Relaxed structures: Pna21 CdP2(110) on P4/nmm LaCuOSe(101)

2 cells of CdP2(110) on 3 of LaCuOSe(101), with [001] along [1-1-1]; the film is strained by +2.6% and −2.5% in the plane and +0.1% along its normal. The learned potential PET-MAD placed the film on the substrate, for up to three pairs of terminations. DFT then relaxed up to 6 Å on each side of the interface, with the rest of the substrate held and the rest of the film rigid, and the same atoms of each slab alone.

The interface (32 Cd, 30 Cu, 30 La, 30 O, 64 P and 30 Se atoms), relaxed in r2SCAN+rVV10:
216
Lattice="4.0426 9.6371 0 -12.1277 0 0 0 0 50.4" pbc="T T F"
La -8.082 8.889 7.21
La -4.039 8.889 7.21
La 0.003 8.889 7.21
O -6.06 7.917 7.463
O -2.018 7.917 7.463
O 2.025 7.917 7.463
Se -10.1 1.628 7.951
Se -6.058 1.628 7.951
Se -2.015 1.628 7.951
Cu -8.078 2.868 8.142
Cu -4.036 2.868 8.142
Cu 0.007 2.868 8.142
Se -8.082 5.173 8.702
Se -4.039 5.173 8.702
Se 0.003 5.173 8.702
Cu -10.102 3.904 9.445
Cu -6.06 3.904 9.445
Cu -2.017 3.904 9.445
O -8.082 8.547 9.382
O -4.039 8.547 9.382
O 0.003 8.547 9.382
La -6.063 7.362 9.84
La -2.021 7.362 9.84
La 2.022 7.362 9.84
La -8.085 0.87 10.742
La -4.043 0.87 10.742
La 0 0.87 10.742
Cu -8.077 4.587 11.125
Cu -4.034 4.587 11.125
Cu 0.009 4.587 11.125
O -6.062 9.367 11.195
O -2.02 9.367 11.195
O 2.023 9.367 11.195
Se -10.101 3.224 11.823
Se -6.058 3.224 11.823
Se -2.015 3.224 11.823
Se -8.085 6.732 12.42
Se -4.043 6.732 12.42
Se 0 6.732 12.42
O -8.085 0.579 13.037
O -4.043 0.579 13.037
O 0 0.579 13.037
Cu -6.064 5.398 13.037
Cu -2.021 5.398 13.037
Cu 2.021 5.398 13.037
La -6.064 9.095 13.555
La -2.021 9.095 13.555
La 2.021 9.095 13.555
La -8.085 2.549 14.353
La -4.043 2.549 14.353
La 0 2.549 14.353
O -10.106 1.427 14.871
O -6.064 1.427 14.871
O -2.021 1.427 14.871
Cu -8.085 6.246 14.871
Cu -4.043 6.246 14.871
Cu 0 6.246 14.871
Se -6.064 4.911 15.488
Se -2.021 4.911 15.488
Se 2.021 4.911 15.488
Se -8.085 8.428 16.09
Se -4.043 8.428 16.09
Se 0 8.428 16.09
O -8.085 2.275 16.706
O -4.043 2.275 16.706
O 0 2.275 16.706
Cu -6.064 7.093 16.706
Cu -2.021 7.093 16.706
Cu 2.021 7.093 16.706
La -10.106 1.153 17.225
La -6.064 1.153 17.225
La -2.021 1.153 17.225
La -8.085 4.244 18.023
La -4.043 4.244 18.023
La 0 4.244 18.023
O -10.106 3.123 18.541
O -6.064 3.123 18.541
O -2.021 3.123 18.541
Cu -8.085 7.941 18.541
Cu -4.043 7.941 18.541
Cu 0 7.941 18.541
Se -6.064 6.607 19.158
Se -2.021 6.607 19.158
Se 2.021 6.607 19.158
Se -8.112 0.505 19.746
Se 0.032 0.498 19.723
Se -4.027 0.468 19.754
O -4.05 3.894 20.384
O -8.082 3.998 20.385
O 0.006 3.985 20.377
Cu -6.047 8.789 20.358
Cu -2.039 8.796 20.384
Cu 2.065 8.767 20.389
La -6.061 2.787 20.86
La -2.011 2.77 20.873
La -10.102 2.974 20.944
La -4.039 5.917 21.708
La -8.031 5.998 21.685
La -0.078 5.996 21.658
O -2.039 4.714 22.142
Cu -4.027 9.444 22.126
Cu -7.962 9.491 22.065
O -6.092 4.745 22.161
Cu -0.077 9.596 22.215
O 2.061 5.046 22.272
Se -2.036 8.169 22.748
Se 2.063 8.449 22.844
Se -6.003 8.182 22.931
Se 0.11 2.252 23.441
Cu -10.147 0.823 23.519
Se -8.023 2.019 23.48
Se -4.089 1.861 23.794
O -4.068 5.409 23.951
O -0.213 5.718 23.989
Cu -6.191 0.483 24.154
O -7.854 5.79 24.249
La -6.01 4.346 24.407
La -2.054 4.471 24.413
Cu -0.756 0.303 24.451
La 1.933 5.883 24.541
Cd -6.947 7.433 25.533
Cd -9.363 2.299 25.791
Cd -4.344 0.444 26.308
P -2.854 9.233 26.314
P 3.415 9.059 26.47
P 1.43 8.132 26.72
P 1.372 4.126 26.806
P -4.327 4.3 26.878
P -0.618 3.346 27.052
P -5.682 5.924 27.407
P -7.88 1.127 27.461
Cd -2.019 5.301 27.728
P -4.632 2.443 28.032
P -2.632 7.702 27.971
P 0.06 0.175 28.424
P -9.985 5.058 28.609
P 1.361 7.144 28.668
P -6.629 2.334 28.836
P -4.581 7.237 28.815
P -0.65 2.211 28.88
Cd -7.474 4.777 28.875
Cd -5.574 9.589 28.922
Cd -2.986 2.521 29.91
Cd -0.9 7.422 29.869
Cd 2.93 8.418 30.292
Cd 0.927 3.626 30.384
Cd -6.605 1.462 31.295
Cd -4.584 6.281 31.295
P -2.82 0.491 31.404
P -8.998 0.555 31.363
P -0.798 5.31 31.404
P -6.977 5.373 31.363
P -2.829 4.465 31.604
P -0.808 9.284 31.604
P -10.177 2.177 32.179
P -8.155 6.995 32.179
P -6.989 3.624 32.717
P -4.967 8.443 32.717
P -2.252 1.334 33.309
P -0.231 6.152 33.309
P -2.955 3.433 33.502
P -0.933 8.252 33.502
P -8.946 3.381 33.568
P -6.925 8.2 33.568
Cd 0.217 1.004 33.663
Cd 2.239 5.822 33.663
Cd -5.291 3.666 34.6
Cd -3.269 8.485 34.6
Cd -1.41 4.719 35.113
Cd 0.611 9.538 35.113
Cd -8.917 2.565 36.044
Cd -6.896 7.383 36.044
P -11.31 1.657 36.113
P -9.289 6.476 36.113
P -5.132 1.593 36.154
P -3.111 6.412 36.154
P -7.163 0.749 36.354
P -5.141 5.568 36.354
P -0.361 3.279 36.929
P 1.66 8.098 36.929
P -9.301 4.726 37.467
P -7.28 9.545 37.467
P -4.564 2.436 38.059
P -2.543 7.255 38.059
P -5.267 4.536 38.252
P 0.869 4.484 38.318
P 2.891 9.302 38.318
P -3.245 9.354 38.252
Cd -2.095 2.106 38.413
Cd -0.073 6.925 38.413
Cd -7.596 4.808 39.349
Cd -5.575 9.626 39.349
Cd -5.804 1.056 39.881
Cd -3.783 5.875 39.881
Cd 0.874 3.558 40.734
Cd 2.895 8.376 40.734
P -1.565 2.724 40.845
P 0.456 7.542 40.845
P -7.43 2.804 40.962
P -5.408 7.623 40.962
P -9.404 1.842 41.145
P -7.382 6.66 41.145
P -2.723 4.362 41.657
P -0.701 9.181 41.657
P -1.729 0.915 42.138
P 0.292 5.733 42.138
Cd -4.563 2.962 42.77
Cd -2.541 7.781 42.77
P -6.982 3.513 42.965
P -4.961 8.331 42.965
P -9.267 0.907 43.147
P -7.246 5.725 43.147
P -3.564 0.598 43.228
Cd -11.699 0.944 43.247
P -1.542 5.416 43.228
Cd -9.678 5.763 43.247

The strained slab of Pna21 CdP2(110) alone (32 Cd and 64 P atoms), relaxed in r2SCAN+rVV10:
96
Lattice="4.0426 9.6371 0 -12.1277 0 0 0 0 30.24" pbc="T T F"
P -4.732 4.173 6.694
P -2.711 8.991 6.693
Cd -9.221 2.596 6.801
P 1.371 4.482 6.784
Cd -7.199 7.415 6.801
P 3.393 9.301 6.783
P -0.509 3.329 6.995
P 1.512 8.148 6.995
Cd -4.354 0.201 7.272
Cd -2.332 5.019 7.272
P -7.791 0.902 7.785
P -5.77 5.721 7.785
P -4.661 2.557 8.241
P -2.64 7.376 8.241
P 0.041 0.303 8.778
P 2.062 5.122 8.778
P -0.625 2.409 8.969
P 1.396 7.228 8.969
P -6.623 2.257 9.105
P -4.602 7.076 9.105
Cd -7.619 4.658 9.242
Cd -5.598 9.476 9.242
Cd -2.936 2.566 10.124
Cd -0.915 7.384 10.124
Cd 0.913 3.663 10.604
Cd 2.935 8.482 10.604
P -9.017 0.566 11.636
Cd -6.623 1.473 11.567
P -6.995 5.384 11.636
Cd -4.602 6.292 11.567
P -2.838 0.502 11.677
P -0.817 5.32 11.677
P -2.848 4.476 11.877
P -0.827 9.295 11.877
P -10.195 2.188 12.452
P -8.174 7.006 12.452
P -7.007 3.635 12.99
P -4.986 8.453 12.99
P -2.271 1.344 13.581
P -0.25 6.163 13.581
P -8.965 3.392 13.84
P -2.973 3.444 13.774
P -6.944 8.21 13.84
P -0.952 8.263 13.774
Cd 0.199 1.014 13.936
Cd 2.22 5.833 13.936
Cd -5.309 3.677 14.872
Cd -3.288 8.496 14.872
Cd -1.429 4.73 15.386
Cd 0.593 9.549 15.386
Cd -8.935 2.575 16.317
Cd -6.914 7.394 16.317
P -5.15 1.604 16.427
P -11.329 1.668 16.385
P -3.129 6.423 16.427
P -9.307 6.486 16.385
P -7.181 0.76 16.627
P -5.16 5.578 16.627
P -0.379 3.29 17.202
P 1.642 8.108 17.202
P -9.319 4.737 17.74
P -7.298 9.555 17.74
P -4.583 2.447 18.331
P -2.562 7.265 18.331
P -5.285 4.546 18.524
P -3.264 9.365 18.524
P 0.851 4.494 18.59
P 2.872 9.313 18.59
Cd -2.113 2.117 18.685
Cd -0.092 6.935 18.685
Cd -9.636 0 19.622
Cd -7.614 4.818 19.622
Cd -5.823 1.067 20.153
Cd -3.801 5.886 20.153
Cd 0.855 3.568 21.007
Cd 2.877 8.387 21.007
P -1.583 2.734 21.118
P 0.438 7.553 21.118
P -7.448 2.815 21.234
P -5.427 7.633 21.234
P -9.422 1.852 21.417
P -7.401 6.671 21.417
P -2.741 4.373 21.93
P -0.72 9.192 21.93
P -1.748 0.925 22.41
P 0.274 5.744 22.41
Cd -4.581 2.973 23.043
Cd -2.56 7.791 23.043
P -7 3.523 23.238
P -4.979 8.342 23.238
P -9.286 0.917 23.42
P -7.265 5.736 23.42
P -3.582 0.608 23.501
Cd -11.717 0.955 23.519
P -1.561 5.427 23.501
Cd -9.696 5.773 23.519

The interface (32 Cd, 30 Cu, 30 La, 30 O, 64 P and 30 Se atoms), relaxed in r2SCAN+rVV10:
216
Lattice="4.0426 9.6371 0 -12.1277 0 0 0 0 50.4" pbc="T T F"
Se -8.081 3.301 7.006
Se -4.038 3.301 7.006
Se 0.004 3.301 7.006
O -8.086 6.851 7.623
O -4.044 6.851 7.623
O -0.001 6.851 7.623
Cu -10.103 2.529 7.951
Cu -6.061 2.529 7.951
Cu -2.018 2.529 7.951
La -6.072 5.767 8.049
La -2.029 5.767 8.049
La 2.013 5.767 8.049
La -8.087 8.778 8.921
La -4.045 8.778 8.921
La -0.002 8.778 8.921
O -6.065 7.721 9.388
O -2.022 7.721 9.388
O 2.02 7.721 9.388
Cu -8.08 2.937 9.491
Cu -4.037 2.937 9.491
Cu 0.005 2.937 9.491
Se -10.101 1.472 10.114
Se -6.058 1.472 10.114
Se -2.016 1.472 10.114
Se -8.085 5.095 10.648
Se -4.042 5.095 10.648
Se 0 5.095 10.648
Cu -10.108 3.709 11.241
Cu -6.065 3.709 11.241
Cu -2.023 3.709 11.241
O -8.085 8.502 11.241
O -4.043 8.502 11.241
O 0 8.502 11.241
La -6.065 7.404 11.788
La -2.022 7.404 11.788
La 2.021 7.404 11.788
La -8.085 0.853 12.571
La -4.043 0.853 12.571
La 0 0.853 12.571
Cu -8.085 4.55 13.089
Cu -4.043 4.55 13.089
Cu 0 4.55 13.089
O -6.064 9.368 13.089
O -2.021 9.368 13.089
O 2.021 9.368 13.089
Se -10.106 3.215 13.706
Se -6.064 3.215 13.706
Se -2.021 3.215 13.706
Se -8.085 6.732 14.307
Se -4.043 6.732 14.307
Se 0 6.732 14.307
O -8.085 0.579 14.924
O -4.043 0.579 14.924
O 0 0.579 14.924
Cu -6.064 5.398 14.924
Cu -2.021 5.398 14.924
Cu 2.021 5.398 14.924
La -6.064 9.095 15.442
La -2.021 9.095 15.442
La 2.021 9.095 15.442
La -8.085 2.549 16.24
La -4.043 2.549 16.24
La 0 2.549 16.24
O -10.106 1.427 16.759
O -6.064 1.427 16.759
O -2.021 1.427 16.759
Cu -8.085 6.246 16.759
Cu -4.043 6.246 16.759
Cu 0 6.246 16.759
Se -6.064 4.911 17.375
Se -2.021 4.911 17.375
Se 2.021 4.911 17.375
Se -8.085 8.428 17.977
Se -4.043 8.428 17.977
Se 0 8.428 17.977
O -8.085 2.275 18.593
O -4.043 2.275 18.593
O 0 2.275 18.593
Cu -6.064 7.093 18.593
Cu -2.021 7.093 18.593
Cu 2.021 7.093 18.593
La -10.106 1.153 19.112
La -6.064 1.153 19.112
La -2.021 1.153 19.112
La -4.032 4.217 19.939
La 0.013 4.24 19.917
La -8.091 4.217 19.959
Cu -8.083 7.911 20.418
Cu -4.112 7.921 20.433
Cu 0.034 7.923 20.415
O -10.094 3.14 20.496
O -6.071 3.114 20.493
O -2.008 3.129 20.485
Se -6.063 6.468 21.046
Se -2.038 6.525 20.989
Se 2.051 6.559 21.073
Se -8.145 0.573 21.49
Se -4.01 0.509 21.554
Se 0.025 0.553 21.576
Cu -2.022 8.809 21.796
Cu -6.191 8.634 22.072
Cu 1.96 8.755 22.183
O 0.033 3.94 22.313
O -4.05 3.862 22.376
O -8.072 3.873 22.45
La -6.036 2.699 22.772
La -1.987 2.831 22.814
La -10.134 2.874 22.867
La -0.018 5.981 23.559
Cu -4.263 9.1 23.559
Cu -8.091 9.203 23.738
La -8.098 5.792 23.818
La -3.988 5.755 23.773
O -1.944 4.835 23.944
O 1.929 4.85 24.2
Se -2.078 8.514 24.191
O -5.986 4.489 24.366
Se -6.135 8.121 24.549
Se 1.993 8.498 24.618
Cu -0.181 9.022 25.599
Cd -5.908 3.369 26.306
Cd -3.782 8.385 26.346
P -10.383 1.61 26.53
Cd -0.717 0.563 26.645
P -4.458 1.336 26.686
P -2.523 2.419 26.786
P -2.545 6.261 26.793
P -8.419 6.352 26.796
Cd 1.329 5.502 27.04
P -0.536 7.224 26.999
P -9.323 0.119 27.693
P -7.34 4.769 27.776
P -10.538 3.206 28.082
P -8.427 8.113 28.138
P -5.117 0.67 28.685
P -3.088 5.46 28.719
P -2.382 3.351 28.763
P -0.368 8.22 28.934
P -8.605 3.503 29.038
P -6.462 8.387 28.979
Cd -5.52 5.968 29.14
Cd -7.543 1.175 29.174
Cd -0.103 3.202 29.999
Cd 1.989 8.043 30.023
Cd -3.912 2.147 30.473
Cd -1.929 6.927 30.53
P -8.161 0.403 31.536
Cd -8.533 4.314 31.467
P -6.139 5.221 31.536
Cd -6.511 9.132 31.467
P -2.211 0.466 31.577
P -0.19 5.285 31.577
P -0.18 1.311 31.777
P 1.841 6.129 31.777
P -4.961 3.599 32.352
P -2.94 8.418 32.352
P -8.149 2.152 32.89
P -6.127 6.971 32.89
P -0.757 4.442 33.482
P 1.264 9.261 33.482
P -0.055 2.343 33.675
P -6.191 2.395 33.741
P -4.17 7.213 33.741
P 1.966 7.161 33.675
Cd -3.227 4.772 33.836
Cd -1.206 9.591 33.836
Cd -9.847 2.11 34.772
Cd -7.826 6.928 34.772
Cd -1.6 1.057 35.286
Cd 0.422 5.875 35.286
Cd -6.22 3.211 36.217
Cd -4.199 8.03 36.217
P -3.827 4.119 36.286
P -10.006 4.183 36.327
P -1.806 8.937 36.286
P -7.984 9.001 36.327
P -9.996 0.208 36.527
P -7.975 5.027 36.527
P -2.649 2.497 37.102
P -0.628 7.315 37.102
P -5.837 1.05 37.64
P -3.815 5.868 37.64
P -10.573 3.34 38.231
P -8.552 8.159 38.231
P -9.871 1.24 38.424
P -7.849 6.059 38.424
P -3.879 1.293 38.49
P -1.858 6.111 38.49
Cd -0.915 3.67 38.586
Cd 1.106 8.488 38.586
Cd -7.541 0.969 39.522
Cd -5.52 5.787 39.522
Cd -9.333 4.72 40.054
Cd -7.312 9.538 40.054
Cd -3.884 2.219 40.907
Cd -1.862 7.037 40.907
P -1.445 3.052 41.018
P 0.577 7.871 41.018
P -7.708 2.972 41.135
P -5.686 7.79 41.135
P -5.734 3.934 41.317
P -3.713 8.753 41.317
P -0.287 1.414 41.83
P 1.734 6.232 41.83
P -3.302 0.043 42.311
P -1.28 4.861 42.311
Cd -10.575 2.814 42.943
Cd -8.553 7.632 42.943
P -8.155 2.263 43.138
P -6.134 7.082 43.138
P -7.891 0.051 43.32
P -5.87 4.87 43.32
Cd -5.46 0.013 43.42
P -1.467 0.36 43.401
Cd -3.438 4.832 43.42
P 0.554 5.178 43.401
